Relaxed structures from a DFT study of interstitial H in amorphous In-Zn oxide (In:Zn = 1:3)

They can include metastable forms and reference structures, such as a clean host or a free molecule. Learned potentials proposed many of the starting structures, and made any amorphous part.

A periodic cell (In18O81Zn54), relaxed in r2SCAN:
153
Lattice="12.3602 0 0 0 12.3602 0 0 0 12.3602" pbc="T T T"
O 11.122 9.86 0.084
O 4.994 6.953 0.379
O 1.106 7.98 0.427
Zn 3.527 1.535 0.549
Zn 0.686 9.939 0.541
O 2.861 4.893 0.734
O 11.478 3.321 0.914
In 1.186 3.591 0.864
O 6.815 4.29 0.889
O 6.453 0.921 0.992
O 1.557 1.454 1.028
Zn 8.804 3.881 1.029
Zn 11.614 7.07 0.982
O 3.878 11.901 0.981
O 11.064 12.295 1.25
Zn 8.336 0.307 1.284
Zn 4.07 8.575 1.341
Zn 2.053 6.532 1.354
O 9.619 5.562 1.474
O 8.84 8.549 1.45
Zn 6.203 2.679 1.814
Zn 5.972 5.881 1.76
Zn 10.954 1.725 1.905
O 8.983 2.086 1.881
O 0.316 5.635 1.949
Zn 10.412 9.791 1.875
Zn 2.182 12.065 1.933
O 4.325 2.318 2.032
O 1.216 10.473 2.347
Zn 3.623 4.025 2.425
Zn 11.039 4.61 2.389
In 7.161 9.214 2.444
In 5.465 11.988 2.366
O 5.14 9.771 2.526
O 7.579 11.338 2.516
Zn 8.927 6.845 2.627
O 11.519 8.204 2.573
O 2.901 7.682 2.689
O 6.979 7.108 2.899
Zn 1.111 8.588 2.925
O 1.799 3.663 2.96
O 4.822 5.19 3.312
O 11.883 1.711 3.64
Zn 1.465 1.959 3.716
O 10.178 10.517 3.687
O 2.397 0.291 3.773
O 6.63 2.36 3.8
Zn 1.171 5.317 3.772
In 8.65 2.489 3.958
O 10.06 3.938 3.971
Zn 11.123 12.262 4.021
Zn 3.946 6.692 4.207
Zn 1.514 10.908 4.401
Zn 8.372 11.207 4.423
O 9.441 7.087 4.533
O 5.245 12.093 4.487
O 9.379 0.671 4.61
Zn 5.669 3.945 4.607
In 10.857 8.685 4.567
O 7.251 9.394 4.581
O 0.547 9.027 4.819
In 5.153 9.89 4.898
Zn 3.646 0.921 5.072
Zn 11.685 3.026 5.102
O 12.139 4.922 5.061
O 2.232 6.237 5.117
In 7.226 7.267 5.119
O 7.084 5.135 5.183
Zn 10.27 5.464 5.184
O 3.035 9.864 5.187
O 5.119 7.717 5.422
O 0.116 11.896 5.437
Zn 2.068 8.111 5.598
O 1.682 2.593 5.742
O 4.644 2.579 5.682
In 6.394 1.119 5.762
O 7.613 11.713 6.235
O 7.964 2.456 6.443
Zn 9.524 1.148 6.537
O 10.2 9.288 6.5
Zn 0.649 5.662 6.574
Zn 11.637 10.628 6.664
O 2.914 0.15 6.755
In 0.887 0.981 6.783
O 11.313 2.213 6.875
In 3.155 3.604 6.924
In 7.917 4.745 6.984
O 9.952 5.042 7.086
O 12.028 7.193 7.127
O 5.075 9.98 7.112
O 7.964 7.059 7.194
Zn 10.088 7.37 7.335
In 2.999 10.423 7.272
Zn 8.921 10.547 7.278
O 4.258 5.347 7.407
Zn 4.843 7.966 7.385
O 10.309 11.946 7.42
O 2.739 8.11 7.554
O 0.892 10.303 7.68
O 5.89 0.753 7.894
Zn 6.389 11.193 7.861
O 1.58 4.787 7.983
Zn 0.74 8.356 8.101
Zn 10.65 3.562 8.166
Zn 3.979 0.608 8.376
Zn 2.858 6.3 8.397
Zn 7.282 2.138 8.504
O 3.366 2.459 8.699
O 7.028 4.183 8.725
O 7.758 10.089 8.771
O 0.702 0.777 8.914
O 9.294 1.958 8.948
Zn 5.476 5.405 8.859
In 10.914 0.578 9.124
O 5.569 7.412 9.166
O 9.847 7.795 9.24
In 7.686 7.905 9.173
O 3.099 11.305 9.263
In 0.963 11.044 9.672
O 11.276 4.549 9.764
Zn 0.955 4.829 9.847
Zn 1.935 1.949 10.04
O 0.737 8.848 9.99
O 11.158 10.983 10.009
Zn 4.677 2.719 10.159
Zn 10.04 5.945 10.245
O 2.433 6.244 10.328
O 6.645 2.195 10.473
O 5.076 4.563 10.62
In 11.066 8.877 10.573
O 8.113 6.178 10.707
Zn 7.489 10.63 10.701
O 5.707 11.385 10.714
Zn 8.827 1.636 10.892
O 3.615 1.274 11.033
In 7.182 4.308 11.018
O 11.141 1.255 11.111
O 1.051 3.328 11.075
Zn 2.119 8.022 11.106
Zn 5.415 8.145 11.162
O 7.303 8.748 11.2
Zn 11.156 3.255 11.295
In 3.704 11.22 11.313
Zn 6.18 0.65 11.498
O 9.078 3.436 11.505
Zn 3.873 5.648 11.638
O 8.52 12.158 11.604
O 10.616 7.151 11.719
O 3.727 9.099 11.718
O 1.431 11.371 11.711
Zn 10.41 11.614 11.856
Zn 8.64 7.524 12.143
Zn 0.215 0.545 12.357

A periodic cell (HIn18O81Zn54, charge -1), relaxed in r2SCAN:
154
Lattice="12.3602 0 0 0 12.3602 0 0 0 12.3602" pbc="T T T"
O 11.146 9.943 0.113
O 4.989 6.937 0.385
O 1.106 7.938 0.414
Zn 0.702 9.886 0.547
Zn 3.574 1.486 0.56
O 2.879 4.866 0.721
O 6.551 0.785 0.939
O 11.463 3.286 0.935
In 1.166 3.611 0.873
O 6.801 4.278 0.862
O 1.61 1.462 1.04
Zn 8.806 3.975 1.017
Zn 11.581 7.051 1.013
O 3.864 11.831 0.991
Zn 2.061 6.508 1.344
Zn 4.069 8.559 1.349
Zn 8.412 0.217 1.361
O 9.673 5.626 1.474
O 8.823 8.577 1.474
O 10.357 12.197 1.538
Zn 10.87 1.672 1.79
Zn 6.333 2.569 1.763
Zn 5.965 5.849 1.763
O 8.868 2.216 1.871
O 0.321 5.601 1.938
Zn 10.365 9.867 1.899
Zn 2.166 12.021 1.929
O 4.436 2.264 2.026
Zn 3.681 3.955 2.38
Zn 11.032 4.582 2.403
O 1.12 10.487 2.365
In 5.456 11.968 2.372
In 7.126 9.182 2.488
O 5.112 9.736 2.541
Zn 8.952 6.885 2.65
O 11.485 8.211 2.579
O 7.505 11.292 2.601
O 2.874 7.667 2.69
O 1.849 3.648 2.943
O 6.984 7.065 2.904
Zn 1.079 8.571 2.92
O 4.805 5.171 3.316
O 11.844 1.706 3.538
Zn 1.419 1.948 3.66
O 2.337 0.277 3.771
O 6.598 2.315 3.839
Zn 1.209 5.29 3.765
O 10.118 10.466 3.767
In 8.611 2.509 3.938
Zn 11.034 12.254 3.929
O 10.011 3.971 3.974
Zn 3.948 6.681 4.215
Zn 1.456 10.888 4.41
Zn 8.347 11.21 4.43
O 5.167 12.086 4.491
O 9.355 0.713 4.599
Zn 5.638 3.898 4.607
O 9.424 7.092 4.559
In 10.855 8.678 4.611
O 7.215 9.331 4.625
O 0.556 8.992 4.813
Zn 11.61 3.034 4.997
O 12.13 4.929 5.008
In 5.175 9.925 4.98
Zn 3.591 0.922 5.066
O 2.236 6.216 5.129
In 7.189 7.234 5.137
O 7.043 5.106 5.197
Zn 10.267 5.481 5.199
O 3.03 9.872 5.186
O 0.004 11.862 5.386
O 5.082 7.718 5.466
Zn 2.087 8.101 5.591
O 1.651 2.606 5.699
O 4.601 2.559 5.711
In 6.346 1.054 5.815
O 7.532 11.691 6.151
Zn 9.496 1.165 6.515
O 7.891 2.43 6.541
O 10.135 9.298 6.529
Zn 0.608 5.653 6.55
O 2.821 0.183 6.75
In 0.757 0.995 6.66
Zn 11.523 10.68 6.715
O 11.231 2.262 6.752
In 3.102 3.597 6.913
In 7.907 4.736 6.99
O 9.937 5.044 7.081
O 11.988 7.196 7.085
O 7.941 7.039 7.212
O 5.026 10.014 7.199
In 2.942 10.455 7.243
Zn 8.741 10.556 7.206
Zn 10.05 7.4 7.344
O 4.215 5.317 7.421
Zn 4.807 8.009 7.427
O 10.165 11.947 7.444
O 2.702 8.111 7.554
O 0.838 10.312 7.65
O 5.813 0.739 7.946
O 1.52 4.789 7.985
Zn 0.689 8.368 8.072
Zn 10.62 3.545 8.151
Zn 3.878 0.661 8.371
Zn 2.823 6.299 8.374
Zn 6.123 11.163 8.37
Zn 7.261 2.153 8.499
O 0.489 0.791 8.724
O 7.012 4.225 8.739
O 3.269 2.496 8.758
Zn 5.453 5.42 8.85
O 7.724 10.045 8.77
O 9.355 2.033 8.995
In 10.784 0.518 9.186
O 5.555 7.414 9.184
In 7.68 7.902 9.185
O 3.082 11.327 9.242
O 9.846 7.815 9.259
In 0.965 11.078 9.637
O 11.234 4.585 9.736
Zn 1.63 2.143 9.79
Zn 0.868 4.982 9.856
O 0.722 8.843 9.96
O 11.204 10.979 10.005
Zn 4.642 2.74 10.185
Zn 10.03 5.985 10.244
O 2.421 6.274 10.316
O 6.753 2.199 10.453
O 5.778 11.282 10.487
O 5.063 4.563 10.612
In 11.065 8.922 10.603
O 8.107 6.192 10.733
Zn 7.635 10.62 10.73
H 1.985 0.919 10.767
Zn 8.704 1.666 10.916
In 7.186 4.316 11.003
O 0.94 3.473 11.075
Zn 2.117 8.064 11.086
O 4.212 1.152 11.167
O 11.285 1.182 11.221
Zn 5.44 8.142 11.181
O 7.32 8.755 11.228
Zn 11.132 3.255 11.292
In 3.764 11.197 11.279
Zn 6.128 0.61 11.428
O 8.632 12.143 11.442
O 9.112 3.455 11.511
Zn 3.86 5.659 11.623
O 10.614 7.194 11.729
O 3.758 9.086 11.707
O 1.519 11.191 11.705
Zn 0.74 0.749 11.837
Zn 10.55 11.749 11.957
Zn 8.645 7.545 12.169

A periodic cell (HIn18O81Zn54, charge -1), relaxed in HSE06:
154
Lattice="12.3602 0 0 0 12.3602 0 0 0 12.3602" pbc="T T T"
O 11.136 9.951 0.101
O 4.985 6.934 0.38
O 1.102 7.95 0.412
Zn 0.69 9.899 0.545
Zn 3.588 1.479 0.569
O 2.853 4.869 0.713
O 11.472 3.284 0.934
In 1.165 3.6 0.872
O 6.805 4.28 0.854
O 6.538 0.773 0.955
O 1.619 1.465 1.027
Zn 8.801 3.981 1.003
Zn 11.579 7.064 1.014
O 3.874 11.824 0.995
Zn 2.038 6.508 1.345
Zn 4.065 8.552 1.346
Zn 8.406 0.213 1.354
O 9.671 5.626 1.485
O 8.803 8.579 1.48
O 10.348 12.2 1.523
Zn 10.865 1.672 1.794
Zn 6.333 2.567 1.767
Zn 5.967 5.85 1.768
O 8.866 2.22 1.866
O 0.312 5.613 1.948
Zn 10.349 9.875 1.891
Zn 2.174 12.033 1.933
O 4.439 2.301 2.011
Zn 3.666 3.974 2.371
Zn 11.03 4.581 2.397
O 1.129 10.495 2.361
In 5.466 11.932 2.367
In 7.126 9.169 2.513
O 5.125 9.724 2.534
O 11.473 8.232 2.575
O 7.505 11.273 2.594
Zn 8.958 6.891 2.659
O 2.865 7.665 2.682
O 1.837 3.652 2.933
O 6.99 7.061 2.92
Zn 1.073 8.585 2.915
O 4.804 5.167 3.32
O 11.844 1.711 3.539
Zn 1.416 1.96 3.677
O 2.34 0.29 3.771
O 6.616 2.325 3.85
Zn 1.194 5.282 3.776
O 10.12 10.479 3.767
In 8.617 2.502 3.919
O 9.998 3.969 3.973
Zn 11.04 12.263 3.953
Zn 3.942 6.678 4.214
Zn 1.463 10.895 4.406
Zn 8.349 11.225 4.417
O 5.181 12.075 4.482
O 9.364 0.733 4.603
Zn 5.648 3.899 4.614
O 9.438 7.103 4.568
In 10.851 8.697 4.597
O 7.197 9.324 4.635
O 0.544 8.996 4.808
Zn 11.575 3.029 5.001
O 12.121 4.914 5.016
In 5.169 9.922 4.988
Zn 3.601 0.907 5.072
O 2.225 6.231 5.122
In 7.186 7.237 5.148
O 7.031 5.124 5.231
Zn 10.26 5.478 5.204
O 3.031 9.875 5.193
O 0.019 11.87 5.396
O 5.083 7.722 5.466
Zn 2.074 8.109 5.595
O 4.614 2.547 5.719
O 1.68 2.595 5.715
In 6.352 1.053 5.817
O 7.551 11.709 6.136
Zn 9.489 1.165 6.526
O 10.144 9.311 6.512
O 7.879 2.425 6.556
Zn 0.604 5.649 6.551
In 0.765 1.001 6.66
Zn 11.533 10.687 6.721
O 2.818 0.171 6.75
O 11.241 2.252 6.757
In 3.117 3.578 6.927
In 7.905 4.742 6.999
O 9.922 5.02 7.076
O 11.991 7.189 7.109
O 7.95 7.047 7.216
O 5.01 10.02 7.195
In 2.935 10.456 7.243
Zn 8.743 10.567 7.209
Zn 10.056 7.44 7.349
O 4.213 5.29 7.434
Zn 4.797 8.019 7.426
O 10.171 11.947 7.451
O 2.7 8.102 7.556
O 0.847 10.308 7.659
O 5.81 0.725 7.938
O 1.523 4.775 7.981
Zn 0.699 8.368 8.081
Zn 10.613 3.54 8.156
Zn 3.875 0.651 8.367
Zn 2.819 6.281 8.37
Zn 6.108 11.154 8.38
Zn 7.255 2.153 8.494
O 0.497 0.782 8.712
O 7.016 4.228 8.737
O 3.281 2.487 8.759
O 7.714 10.04 8.761
Zn 5.459 5.421 8.855
O 9.376 2.013 8.992
In 10.807 0.513 9.178
O 5.566 7.415 9.173
In 7.684 7.902 9.184
O 3.082 11.313 9.244
O 9.843 7.837 9.269
In 0.972 11.074 9.638
O 11.235 4.588 9.744
Zn 1.639 2.139 9.784
Zn 0.87 4.971 9.854
O 0.716 8.847 9.966
O 11.217 10.979 9.996
Zn 4.656 2.731 10.186
Zn 10.033 5.995 10.249
O 2.423 6.275 10.315
O 6.757 2.197 10.448
O 5.768 11.28 10.495
O 5.075 4.556 10.615
In 11.073 8.929 10.605
H 1.999 0.888 10.74
O 8.105 6.186 10.723
Zn 7.622 10.618 10.718
Zn 8.709 1.668 10.894
In 7.19 4.314 10.999
O 0.946 3.462 11.075
Zn 2.115 8.065 11.086
O 4.214 1.148 11.171
O 11.291 1.175 11.208
Zn 5.441 8.14 11.177
O 7.323 8.749 11.212
Zn 11.134 3.25 11.291
In 3.759 11.198 11.281
Zn 6.126 0.611 11.436
O 8.614 12.146 11.439
O 9.107 3.456 11.502
Zn 3.859 5.642 11.623
O 10.607 7.212 11.728
O 3.763 9.093 11.703
O 1.524 11.189 11.695
Zn 0.751 0.754 11.825
Zn 10.534 11.755 11.944
Zn 8.645 7.556 12.161

A periodic cell (HIn18O81Zn54, charge +1), relaxed in r2SCAN:
154
Lattice="12.3602 0 0 0 12.3602 0 0 0 12.3602" pbc="T T T"
O 11.161 9.93 0.082
O 4.964 6.969 0.386
O 1.108 7.963 0.439
Zn 3.49 1.548 0.492
Zn 0.723 9.927 0.482
O 2.888 4.861 0.752
O 11.452 3.291 0.926
In 1.155 3.635 0.88
O 6.79 4.29 0.88
O 3.758 11.907 0.924
O 1.516 1.468 0.996
Zn 8.804 3.989 1.02
Zn 11.592 7.001 0.997
O 6.504 0.757 1.083
Zn 8.435 0.364 1.25
Zn 4.063 8.632 1.327
Zn 2.092 6.525 1.372
O 10.376 12.239 1.436
O 9.698 5.61 1.508
O 8.826 8.565 1.468
Zn 10.89 1.68 1.827
Zn 6.325 2.617 1.804
Zn 5.937 5.876 1.755
O 8.877 2.242 1.895
O 0.344 5.575 1.93
Zn 10.468 9.738 1.87
Zn 2.046 12.079 1.871
O 4.409 2.181 1.998
O 1.081 10.511 2.324
Zn 3.677 3.903 2.405
Zn 11.039 4.562 2.443
In 7.11 9.195 2.441
In 5.173 12.173 2.424
O 5.153 9.901 2.493
Zn 8.925 6.872 2.642
O 11.513 8.155 2.583
O 7.868 11.246 2.558
O 2.914 7.725 2.68
H 8.826 11.051 2.676
O 6.959 7.102 2.901
Zn 1.097 8.601 2.891
O 1.847 3.598 2.95
O 4.802 5.151 3.291
O 11.848 1.681 3.57
O 2.467 0.277 3.705
Zn 1.426 1.907 3.709
O 10.147 10.457 3.735
O 6.606 2.338 3.826
Zn 1.214 5.248 3.769
In 8.632 2.466 3.979
O 10.044 3.914 4.017
Zn 11.057 12.248 3.998
Zn 3.951 6.673 4.187
Zn 1.515 10.92 4.382
O 5.244 12.104 4.518
Zn 5.669 3.943 4.609
O 9.427 7.076 4.556
In 10.881 8.632 4.6
O 7.226 9.395 4.587
O 9.333 0.634 4.652
Zn 8.397 11.087 4.714
O 0.56 9.038 4.792
In 5.141 9.901 4.906
O 12.145 4.895 5.029
Zn 3.587 0.971 5.114
Zn 11.645 2.998 5.062
O 2.24 6.218 5.099
In 7.212 7.258 5.133
O 7.071 5.131 5.198
Zn 10.273 5.455 5.204
O 3.031 9.866 5.157
O 5.106 7.717 5.405
O 0.106 11.916 5.389
Zn 2.07 8.098 5.561
O 1.702 2.55 5.711
O 4.629 2.593 5.691
In 6.373 1.124 5.793
O 7.59 11.724 6.366
O 7.941 2.458 6.478
O 10.169 9.316 6.502
Zn 9.51 1.168 6.564
Zn 0.621 5.661 6.553
Zn 11.618 10.648 6.612
O 2.866 0.139 6.75
In 0.843 0.984 6.78
O 11.309 2.225 6.854
In 3.135 3.638 6.894
In 7.909 4.745 7
O 11.986 7.216 7.028
O 9.945 5.045 7.102
O 5.055 9.97 7.116
O 7.948 7.052 7.208
In 2.979 10.406 7.246
Zn 10.052 7.384 7.334
O 4.232 5.378 7.401
Zn 4.819 7.947 7.377
Zn 8.952 10.551 7.423
O 10.317 11.961 7.425
O 2.705 8.105 7.53
O 0.865 10.293 7.633
O 5.855 0.767 7.917
Zn 6.34 11.185 7.928
O 1.543 4.789 7.973
Zn 0.696 8.346 8.059
Zn 10.651 3.569 8.167
Zn 3.943 0.61 8.358
Zn 2.821 6.308 8.398
Zn 7.247 2.146 8.508
O 3.375 2.486 8.66
O 7.006 4.176 8.74
O 7.722 10.053 8.797
O 0.67 0.791 8.92
Zn 5.441 5.395 8.858
O 9.314 1.987 8.95
In 10.884 0.575 9.151
O 5.543 7.403 9.172
O 9.838 7.809 9.243
In 7.663 7.884 9.193
O 3.074 11.297 9.227
In 0.945 11.018 9.614
O 11.265 4.558 9.781
Zn 1.944 2.019 9.942
Zn 0.928 4.829 9.854
O 0.714 8.83 9.96
O 11.154 10.994 10.002
Zn 4.685 2.696 10.152
Zn 10.038 5.974 10.248
O 2.405 6.223 10.333
O 6.632 2.179 10.521
O 5.052 4.552 10.617
In 11.049 8.903 10.586
O 8.108 6.187 10.721
Zn 7.486 10.62 10.706
O 5.695 11.399 10.665
Zn 8.732 1.677 10.856
O 3.558 1.287 10.986
In 7.155 4.327 11.022
O 1.017 3.295 11.08
Zn 2.093 8.006 11.096
O 11.168 1.224 11.174
Zn 5.384 8.142 11.156
O 7.271 8.748 11.223
Zn 11.1 3.275 11.314
In 3.704 11.221 11.26
O 9.063 3.452 11.502
O 8.499 12.186 11.469
Zn 6.258 0.588 11.554
Zn 3.86 5.641 11.641
O 1.428 11.389 11.648
O 10.599 7.186 11.731
O 3.697 9.11 11.705
Zn 10.435 11.684 11.893
Zn 0.477 0.749 11.957
Zn 8.624 7.556 12.15

A periodic cell (HIn18O81Zn54, charge +1), relaxed in HSE06:
154
Lattice="12.3602 0 0 0 12.3602 0 0 0 12.3602" pbc="T T T"
O 11.149 9.941 0.07
O 4.963 6.965 0.38
O 1.105 7.971 0.435
Zn 3.484 1.536 0.5
Zn 0.71 9.936 0.48
O 2.868 4.858 0.743
O 11.46 3.29 0.924
In 1.152 3.63 0.881
O 6.79 4.288 0.871
O 3.762 11.9 0.933
O 1.514 1.471 0.998
Zn 8.795 3.994 1.009
Zn 11.594 7.009 0.995
O 6.503 0.748 1.098
Zn 8.434 0.362 1.256
Zn 4.061 8.622 1.323
Zn 2.075 6.522 1.369
O 10.369 12.246 1.427
O 9.692 5.609 1.515
O 8.805 8.565 1.47
Zn 10.885 1.684 1.832
Zn 6.325 2.613 1.812
Zn 5.938 5.874 1.759
O 8.874 2.248 1.895
O 0.339 5.579 1.933
Zn 10.451 9.734 1.856
Zn 2.056 12.085 1.886
O 4.416 2.197 1.985
O 1.085 10.516 2.318
Zn 3.668 3.907 2.394
Zn 11.035 4.563 2.435
In 5.189 12.143 2.412
In 7.112 9.183 2.465
O 5.168 9.892 2.487
O 11.501 8.168 2.578
O 7.87 11.233 2.568
Zn 8.93 6.876 2.65
O 2.904 7.721 2.671
H 8.828 11.05 2.677
O 1.839 3.602 2.942
O 6.964 7.099 2.913
Zn 1.091 8.612 2.887
O 4.798 5.143 3.292
O 11.841 1.688 3.576
O 2.452 0.288 3.716
Zn 1.416 1.921 3.721
O 10.139 10.467 3.73
O 6.626 2.352 3.84
Zn 1.203 5.24 3.779
In 8.64 2.461 3.966
O 10.031 3.917 4.017
Zn 11.054 12.256 4.019
Zn 3.945 6.667 4.186
Zn 1.512 10.926 4.385
O 5.253 12.1 4.499
Zn 5.678 3.949 4.617
O 9.438 7.088 4.564
In 10.871 8.653 4.583
O 7.207 9.39 4.595
O 9.334 0.654 4.66
Zn 8.384 11.094 4.698
O 0.544 9.039 4.788
In 5.128 9.896 4.902
O 12.138 4.885 5.034
Zn 3.588 0.962 5.119
Zn 11.615 2.997 5.069
O 2.228 6.234 5.09
In 7.209 7.26 5.14
O 7.06 5.149 5.23
Zn 10.267 5.454 5.209
O 3.027 9.869 5.163
O 5.107 7.721 5.4
O 0.108 11.923 5.402
Zn 2.055 8.107 5.566
O 1.729 2.54 5.727
O 4.638 2.584 5.694
In 6.374 1.131 5.787
O 7.601 11.735 6.35
O 7.925 2.452 6.499
O 10.181 9.322 6.488
Zn 9.503 1.165 6.579
Zn 0.622 5.657 6.552
Zn 11.629 10.651 6.626
O 2.861 0.128 6.755
In 0.848 0.989 6.778
O 11.319 2.217 6.858
In 3.149 3.615 6.91
In 7.908 4.755 7.01
O 9.932 5.027 7.098
O 11.995 7.204 7.064
O 5.04 9.978 7.098
O 7.956 7.061 7.209
In 2.975 10.409 7.246
Zn 10.062 7.416 7.342
O 4.23 5.347 7.412
Zn 4.812 7.962 7.373
Zn 8.963 10.552 7.424
O 10.322 11.959 7.436
O 2.708 8.098 7.533
O 0.876 10.288 7.643
O 5.855 0.752 7.9
Zn 6.351 11.177 7.88
O 1.548 4.774 7.97
Zn 0.711 8.346 8.074
Zn 10.641 3.563 8.172
Zn 3.948 0.597 8.354
Zn 2.823 6.289 8.392
Zn 7.241 2.149 8.493
O 3.392 2.474 8.663
O 7.012 4.181 8.738
O 7.715 10.05 8.78
O 0.678 0.785 8.91
O 9.34 1.971 8.944
Zn 5.45 5.4 8.86
In 10.905 0.568 9.149
O 5.555 7.405 9.157
In 7.667 7.884 9.188
O 3.076 11.284 9.233
O 9.836 7.833 9.253
In 0.954 11.017 9.614
O 11.265 4.559 9.788
Zn 1.96 2.02 9.937
Zn 0.927 4.823 9.851
O 0.71 8.84 9.97
O 11.17 10.994 9.994
Zn 4.695 2.694 10.159
Zn 10.042 5.986 10.252
O 2.409 6.224 10.331
O 6.644 2.174 10.51
O 5.068 4.548 10.618
In 11.056 8.912 10.587
O 8.107 6.18 10.709
Zn 7.467 10.618 10.685
O 5.685 11.394 10.709
Zn 8.734 1.679 10.832
O 3.569 1.288 10.992
In 7.162 4.327 11.016
O 1.025 3.286 11.081
Zn 2.093 8.006 11.094
O 11.177 1.215 11.165
Zn 5.388 8.141 11.151
O 7.277 8.742 11.2
Zn 11.099 3.267 11.313
In 3.701 11.217 11.266
O 9.058 3.451 11.497
O 8.486 12.191 11.463
Zn 6.275 0.589 11.561
Zn 3.861 5.624 11.639
O 1.432 11.391 11.64
O 10.595 7.204 11.729
O 3.701 9.112 11.702
Zn 10.42 11.694 11.884
Zn 0.486 0.749 11.956
Zn 8.624 7.564 12.138

A periodic cell (HIn18O81Zn54, charge +1), relaxed in r2SCAN:
154
Lattice="12.3602 0 0 0 12.3602 0 0 0 12.3602" pbc="T T T"
O 10.845 9.82 0.141
O 4.985 6.941 0.35
O 1.039 7.955 0.355
Zn 0.781 9.839 0.39
Zn 3.522 1.499 0.55
H 10.111 9.286 0.599
O 2.808 4.93 0.737
O 11.482 3.273 0.933
In 1.175 3.591 0.875
O 6.816 4.288 0.877
O 6.548 0.86 1.034
O 1.513 1.427 1.016
Zn 8.808 3.917 1.022
Zn 11.501 7.1 1.041
O 3.816 11.863 1.014
O 8.846 8.509 1.308
Zn 4.122 8.554 1.314
O 9.692 5.575 1.448
Zn 1.988 6.561 1.365
O 10.489 12.242 1.365
Zn 8.461 0.306 1.478
Zn 5.982 5.883 1.74
Zn 6.246 2.641 1.796
Zn 10.93 1.692 1.931
Zn 2.098 12.059 1.941
O 8.966 2.199 1.958
O 4.348 2.339 1.967
O 0.272 5.679 1.988
Zn 11.143 10.533 2.192
O 0.852 10.597 2.213
Zn 3.629 4.031 2.387
Zn 11.041 4.573 2.412
In 7.254 9.221 2.419
In 5.473 11.941 2.352
O 11.511 8.403 2.528
O 5.198 9.737 2.488
Zn 8.961 6.88 2.56
O 2.848 7.768 2.644
O 7.578 11.329 2.604
O 7.015 7.104 2.855
Zn 1.097 8.67 2.925
O 1.805 3.651 2.95
O 4.807 5.21 3.286
O 11.883 1.724 3.646
O 2.343 0.255 3.776
Zn 1.466 1.974 3.769
O 6.591 2.355 3.803
Zn 1.165 5.308 3.771
O 10.246 10.659 3.928
In 8.591 2.624 4.013
O 10.085 3.971 4.014
Zn 3.92 6.709 4.169
Zn 11.06 0.083 4.353
O 9.464 7.091 4.48
In 10.826 8.713 4.542
Zn 8.363 11.233 4.458
O 5.218 12.071 4.473
Zn 5.633 3.948 4.588
O 7.282 9.357 4.573
Zn 1.511 10.957 4.551
O 9.295 0.802 4.7
O 0.542 9.108 4.803
In 5.18 9.861 4.872
Zn 3.634 0.876 5.07
Zn 11.654 3.044 5.124
O 12.161 4.92 5.083
O 7.118 5.083 5.129
O 2.225 6.263 5.085
In 7.229 7.228 5.06
Zn 10.303 5.507 5.203
O 3.045 9.855 5.168
O 5.122 7.694 5.374
Zn 2.038 8.122 5.579
O 0.134 11.946 5.563
In 6.38 1.112 5.733
O 1.693 2.595 5.747
O 4.622 2.559 5.659
O 7.589 11.706 6.23
O 7.89 2.487 6.494
O 10.212 9.24 6.52
Zn 9.457 1.196 6.645
Zn 0.685 5.636 6.587
Zn 11.619 10.603 6.692
O 2.9 0.124 6.758
In 0.905 1.039 6.859
O 11.318 2.222 6.894
In 3.183 3.587 6.919
In 7.888 4.757 6.985
O 9.935 5.057 7.094
O 7.924 7.024 7.149
O 12.051 7.168 7.11
O 5.079 9.935 7.086
Zn 8.903 10.504 7.225
Zn 10.102 7.326 7.32
Zn 4.841 7.908 7.335
In 3.022 10.386 7.271
O 4.266 5.34 7.378
O 10.273 11.926 7.434
O 2.736 8.086 7.536
O 0.9 10.261 7.664
Zn 6.374 11.173 7.822
O 5.875 0.73 7.873
O 1.595 4.743 7.995
Zn 0.753 8.322 8.097
Zn 10.647 3.579 8.172
Zn 3.985 0.573 8.368
Zn 2.86 6.277 8.383
Zn 7.213 2.152 8.484
O 3.382 2.431 8.694
O 7.01 4.178 8.736
O 7.732 10.032 8.693
O 9.316 1.963 8.911
Zn 5.437 5.363 8.874
O 0.675 0.761 8.964
In 10.882 0.539 9.142
O 5.526 7.369 9.138
In 7.646 7.869 9.112
O 9.811 7.753 9.206
O 3.095 11.276 9.258
In 0.974 11.01 9.63
O 11.274 4.538 9.787
Zn 0.941 4.808 9.855
Zn 1.954 1.976 10
O 0.717 8.835 9.99
O 11.173 10.96 10.077
Zn 4.678 2.638 10.202
Zn 10.03 5.937 10.252
O 2.423 6.204 10.312
O 6.631 2.161 10.479
In 11.028 8.852 10.505
O 5.038 4.507 10.628
Zn 7.472 10.59 10.595
O 8.092 6.141 10.681
O 5.697 11.379 10.701
Zn 8.742 1.659 10.823
O 3.542 1.224 11.036
In 7.151 4.289 11.02
O 1.024 3.281 11.085
Zn 2.124 7.971 11.062
Zn 5.37 8.133 11.108
O 7.249 8.722 11.11
O 11.146 1.206 11.157
Zn 11.109 3.254 11.32
In 3.723 11.224 11.306
O 8.46 12.161 11.384
Zn 6.355 0.556 11.541
O 9.068 3.417 11.498
Zn 3.861 5.619 11.642
O 10.597 7.183 11.698
O 3.687 9.093 11.698
O 1.376 11.352 11.685
Zn 10.312 11.673 11.831
Zn 0.4 0.707 12.041
Zn 8.531 7.47 12.08
